Relaxed crystal structures

Fe3Mo5N8 (C2/m), relaxed in r2SCAN:
{"group": "C2/m", "cell": {"a": 22.637, "b": 2.849, "c": 4.961, "beta": 101.25}, "sites": [["Fe", "2a", 0, 0, 0], ["Fe", "4i", 0.2485, 0, 0.2111], ["Mo", "2d", 0, 0.5, 0.5], ["Mo", "4i", 0.125, 0, 0.1183], ["Mo", "4i", 0.3737, 0, 0.3869], ["N", "4i", 0.0654, 0, 0.7274], ["N", "4i", 0.1838, 0, 0.8351], ["N", "4i", 0.3155, 0, 0.6645], ["N", "4i", 0.4339, 0, 0.7666]]}

CrTi4N5 (I4/m), relaxed in r2SCAN:
{"group": "I4/m", "cell": {"a": 6.666, "c": 4.221}, "sites": [["Cr", "2a", 0, 0, 0], ["Ti", "8h", 0.2013, 0.3957, 0], ["N", "2b", 0, 0, 0.5], ["N", "8h", 0.297, 0.0973, 0]]}
